Relaxed structures: F-43m AlP(111)A on Fm-3m Na2O(111)

4 cells of AlP(111)A on 4 of Na2O(111), with [10-1] along [10-1]; the film is strained by −0.1% and −0.1% in the plane and +0.1% along its normal. The learned potential PET-MAD placed the film on the substrate, for up to three pairs of terminations. DFT then relaxed up to 6 Å on each side of the interface, with the rest of the substrate held and the rest of the film rigid, and the same atoms of each slab alone.

The interface (28 Al, 48 Na, 24 O and 28 P atoms), relaxed in r2SCAN+rVV10:
128
Lattice="7.723 0 0 -3.8615 6.6883 0 0 0 53.76" pbc="T T F"
Na -1.925 3.339 7.307
Na 1.936 3.339 7.307
Na -3.856 6.683 7.307
Na 0.006 6.683 7.307
O 1.936 1.113 8.129
O 5.797 1.113 8.129
O 0.005 4.457 8.129
O 3.867 4.457 8.129
Na 0.006 2.228 8.936
Na 3.868 2.228 8.936
Na -1.925 5.572 8.936
Na 1.937 5.572 8.936
Na 1.931 1.112 10.513
Na 5.792 1.112 10.513
Na 0 4.456 10.513
Na 3.861 4.456 10.513
O 0.003 2.228 11.292
O 3.865 2.228 11.292
O -1.928 5.572 11.292
O 1.934 5.572 11.292
Na 0 0 12.08
Na 3.862 0 12.08
Na -1.931 3.344 12.08
Na 1.931 3.344 12.08
Na 0 2.229 13.656
Na 3.861 2.229 13.656
Na -1.931 5.574 13.656
Na 1.931 5.574 13.656
O 0 0 14.444
O 3.862 0 14.444
O -1.931 3.344 14.444
O 1.931 3.344 14.444
Na 1.931 1.115 15.233
Na 5.792 1.115 15.233
Na 0 4.459 15.233
Na 3.862 4.459 15.233
Na 0 0 16.809
Na 3.862 0 16.809
Na -1.931 3.344 16.809
Na 1.931 3.344 16.809
O 1.931 1.115 17.597
O 5.792 1.115 17.597
O 0 4.459 17.597
O 3.862 4.459 17.597
Na 0 2.229 18.386
Na 3.861 2.229 18.386
Na -1.931 5.574 18.386
Na 1.931 5.574 18.386
Na 1.93 1.116 19.965
Na 5.792 1.082 19.962
Na 0.029 4.474 19.961
Na 3.832 4.474 19.961
O 0.036 2.208 20.747
O 3.824 2.208 20.747
O -1.931 5.617 20.746
O 1.93 5.574 20.81
Na -1.932 3.346 21.313
Na 1.929 3.408 21.604
Na 0.053 6.657 21.598
Na 3.808 6.656 21.598
Na -0.052 2.254 23.073
Na 3.91 2.255 23.072
Na -1.931 5.52 23.074
O 5.79 3.345 23.46
Na 1.93 5.576 23.63
O 0.024 0.015 24.102
O 3.837 0.015 24.102
O 1.93 3.319 24.103
Na 1.93 1.117 24.475
Na 5.791 1.618 24.86
Na -0.432 4.211 24.855
Na 4.288 4.213 24.855
Al 0.058 0.036 25.971
Al 3.803 0.034 25.97
Al 1.929 3.278 25.971
P 1.931 5.575 26.638
P -0.031 2.248 26.651
P 3.888 2.247 26.652
P -1.931 5.541 26.651
Al 0.011 2.224 28.992
Al 3.851 2.224 28.994
Al -1.93 5.587 28.993
Al 1.931 5.575 29.05
P 1.93 1.116 29.816
P 5.793 1.123 29.793
P -0.006 4.456 29.793
P 3.868 4.456 29.793
Al 1.931 1.116 32.166
Al 5.792 1.116 32.166
Al 0 4.46 32.166
Al 3.862 4.46 32.166
P 0 0.001 32.956
P 3.862 0.001 32.956
P -1.931 3.345 32.956
P 1.931 3.345 32.956
Al 0 0.001 35.325
Al 3.862 0.001 35.325
Al -1.931 3.345 35.325
Al 1.931 3.345 35.325
P 0 2.23 36.114
P 3.862 2.23 36.114
P -1.931 5.574 36.114
P 1.931 5.574 36.114
Al 0 2.23 38.483
Al 3.862 2.23 38.483
Al -1.931 5.574 38.483
Al 1.931 5.574 38.483
P 1.931 1.116 39.273
P 5.792 1.116 39.273
P 0 4.46 39.273
P 3.862 4.46 39.273
Al 1.931 1.116 41.641
Al 5.792 1.116 41.641
Al 0 4.46 41.641
Al 3.862 4.46 41.641
P 3.865 0.009 42.372
P 1.926 3.344 42.373
P 5.78 3.33 42.387
P 7.723 -0.001 42.592
Al 3.85 0.165 44.713
Al 2.066 3.268 44.711
Al 5.633 3.259 44.715
Al 3.848 6.687 45.055
P -0.01 2.332 45.59
P -1.854 5.523 45.588
P 1.823 5.529 45.589
P 3.843 2.234 45.759
Al -0.009 4.45 46.493

The strained slab of F-43m AlP(111)A alone (28 Al and 28 P atoms), relaxed in r2SCAN+rVV10:
56
Lattice="7.723 0 0 -3.8615 6.6883 0 0 0 33.6" pbc="T T F"
Al 0.14 0.081 6.814
Al 3.721 0.08 6.814
Al 1.931 3.182 6.814
P -0.193 2.341 6.867
P 4.055 2.34 6.867
P -1.931 5.35 6.867
P 1.931 5.573 6.93
Al -0.006 2.234 9.244
Al 3.871 2.233 9.244
Al -1.929 5.564 9.244
Al 1.932 5.573 9.353
P 1.932 1.114 10.087
P 5.794 1.125 10.092
P -0.008 4.453 10.092
P 3.872 4.453 10.092
Al 1.933 1.113 12.458
Al 5.795 1.113 12.458
Al 0.002 4.457 12.458
Al 3.864 4.457 12.458
P -1.929 3.343 13.247
P 1.933 3.343 13.247
P -3.859 6.687 13.247
P 0.002 6.687 13.247
Al -1.929 3.343 15.616
Al 1.933 3.343 15.616
Al -3.859 6.687 15.616
Al 0.002 6.687 15.616
P 0.002 2.228 16.406
P 3.864 2.228 16.406
P -1.929 5.572 16.406
P 1.933 5.572 16.406
Al 0.002 2.228 18.774
Al 3.864 2.228 18.774
Al -1.929 5.572 18.774
Al 1.933 5.572 18.774
P 1.933 1.113 19.564
P 5.795 1.113 19.564
P 0.002 4.457 19.564
P 3.864 4.457 19.564
Al 1.933 1.113 21.933
Al 5.795 1.113 21.933
Al 0.002 4.457 21.933
Al 3.864 4.457 21.933
P 3.867 0.007 22.663
P 1.928 3.342 22.665
P 5.782 3.328 22.678
P -3.86 6.685 22.883
Al 3.852 0.162 25.004
Al 2.069 3.265 25.003
Al 5.635 3.257 25.006
Al 3.85 6.684 25.347
P -0.008 2.33 25.881
P -1.852 5.52 25.88
P 1.825 5.527 25.881
P 3.845 2.232 26.05
Al -0.006 4.448 26.784
